Relaxed surfaces of Ti2Nb2C3 (C2/m)

Miller indices refer to the conventional cell with roughly a = 10.2 Å, b = 3.1 Å, c = 5.4 Å, beta = 99.5°. A slab's termination, or an adsorbate's site, needn't be the most stable one. Unless it was free, the lattice is the bulk crystal's, which may come from another functional.

A (31-1) slab (12 C, 8 Nb and 8 Ti atoms), relaxed in r2SCAN:
28
Lattice="6.2208 0 0 3.0765 6.1938 0 0 0 21.4673" pbc="T T F"
C 6.233 0.031 7.349
C 3.108 3.112 7.414
C 6.235 3.136 7.365
Nb 4.562 4.601 7.54
Ti 1.502 1.64 7.569
Nb 4.777 1.622 7.637
Ti 7.849 4.621 7.581
C 1.572 1.584 9.636
Nb 6.212 3.113 9.628
Nb 3.092 0 9.672
Ti 3.037 3.178 9.697
C 4.63 4.683 9.653
C 7.785 4.673 9.653
Ti 3.157 6.181 9.652
C 0.052 0.045 11.814
C 3.118 0.055 11.815
Ti 1.645 1.549 11.771
Nb 4.691 1.615 11.84
C 3.11 3.144 11.831
Ti 4.601 4.741 11.815
Nb 7.811 4.728 11.795
Nb 6.126 3.106 13.83
Nb 0.12 0.127 13.927
Ti 3.054 0.107 13.886
Ti 3.18 3.088 13.899
C 1.574 1.616 14.053
C 4.668 1.591 14.102
C 4.67 4.697 14.119

A (31-1) slab with CO added as an adsorbate (13 C, 8 Nb, 1 O and 8 Ti atoms), relaxed in r2SCAN with the first 14 atoms held:
30
Lattice="6.2208 0 0 3.0765 6.1938 0 0 0 21.4673" pbc="T T F"
C 6.233 0.031 6.099
C 6.235 3.136 6.115
C 3.108 3.112 6.164
Ti 1.502 1.64 6.319
Nb 4.562 4.601 6.29
Ti 7.849 4.621 6.331
Nb 4.777 1.622 6.387
Nb 3.092 0 8.422
C 1.572 1.584 8.386
Nb 6.212 3.113 8.378
Ti 3.037 3.178 8.447
C 4.63 4.683 8.403
C 7.785 4.673 8.403
Ti 3.157 6.181 8.402
Ti 1.637 1.532 10.53
C 0.047 0.045 10.573
C 3.12 0.052 10.576
Nb 4.676 1.616 10.601
C 3.096 3.13 10.589
Ti 4.598 4.734 10.557
Nb 7.823 4.726 10.574
Ti 3.086 0.049 12.631
Nb 6.147 3.126 12.562
Nb 0.072 0.071 12.713
Ti 3.081 3.128 12.699
C 4.707 4.695 12.726
C 1.546 1.59 12.784
C 4.627 1.582 12.82
C 7.676 4.651 12.989
O 2.383 4.655 13.983

A (31-1) slab with CO added as an adsorbate (13 C, 8 Nb, 1 O and 8 Ti atoms), relaxed in r2SCAN with the first 14 atoms held:
30
Lattice="6.2208 0 0 3.0765 6.1938 0 0 0 21.4673" pbc="T T F"
C 6.233 0.031 6.099
C 6.235 3.136 6.115
C 3.108 3.112 6.164
Ti 1.502 1.64 6.319
Nb 4.562 4.601 6.29
Ti 7.849 4.621 6.331
Nb 4.777 1.622 6.387
Nb 3.092 0 8.422
C 1.572 1.584 8.386
Nb 6.212 3.113 8.378
Ti 3.037 3.178 8.447
C 4.63 4.683 8.403
C 7.785 4.673 8.403
Ti 3.157 6.181 8.402
Ti 1.642 1.556 10.535
C 0.058 0.052 10.568
C 3.123 0.066 10.6
Nb 4.671 1.608 10.579
C 3.108 3.14 10.597
Ti 4.615 4.731 10.553
Nb 7.796 4.727 10.584
Nb 0.113 0.09 12.648
Ti 3.174 3.141 12.642
Ti 3.132 0.045 12.707
C 4.649 4.694 12.738
C 1.619 1.626 12.836
C 4.722 1.633 12.778
Nb 6.233 3.152 12.829
C 7.881 4.729 12.993
O 6.969 4.746 14.023
